Relaxed crystal structures

Mg3Mn4O8 (R-3m), relaxed in r2SCAN+U:
{"group": "R-3m", "cell": {"a": 6.016, "c": 15.15}, "sites": [["Mn", "3a", 0, 0, 0], ["Mn", "9d", 0.5, 0, 0.5], ["Mg", "9e", 0.5, 0, 0], ["O", "6c", 0, 0, 0.2556], ["O", "18h", 0.1527, 0.8473, 0.0714]]}

MnO2 (C2/m), relaxed in r2SCAN+U:
{"group": "C2/m", "cell": {"a": 13.624, "b": 2.869, "c": 4.465, "beta": 92.54}, "sites": [["Mn", "2a", 0, 0, 0], ["Mn", "4i", 0.1589, 0.5, 0.521], ["O", "4i", 0.0995, 0, 0.3099], ["O", "4i", 0.0621, 0.5, 0.8122], ["O", "4i", 0.228, 0, 0.7148]]}

MnO2 (C2/m), relaxed in r2SCAN+U:
{"group": "C2/m", "cell": {"a": 23.537, "b": 2.87, "c": 4.489, "beta": 93.38}, "sites": [["Mn", "2a", 0, 0, 0], ["Mn", "4i", 0.0917, 0.5, 0.5282], ["Mn", "4i", 0.1973, 0, 0.5071], ["O", "4i", 0.0579, 0, 0.3129], ["O", "4i", 0.0355, 0.5, 0.8134], ["O", "4i", 0.131, 0, 0.7288], ["O", "4i", 0.1584, 0.5, 0.3043], ["O", "4i", 0.2358, 0.5, 0.7128]]}

MgMn4O8 (Imm2), relaxed in r2SCAN+U:
{"group": "Imm2", "cell": {"a": 5.709, "b": 5.757, "c": 8.747}, "sites": [["Mg", "2a", 0, 0, 0.118], ["Mn", "4d", 0, 0.2461, 0.503], ["Mn", "4c", 0.2436, 0, 0.7524], ["O", "4d", 0, 0.2757, 0.2533], ["O", "4d", 0, 0.2145, 0.7567], ["O", "4c", 0.2742, 0, 0.9797], ["O", "4c", 0.2226, 0, 0.5371]]}
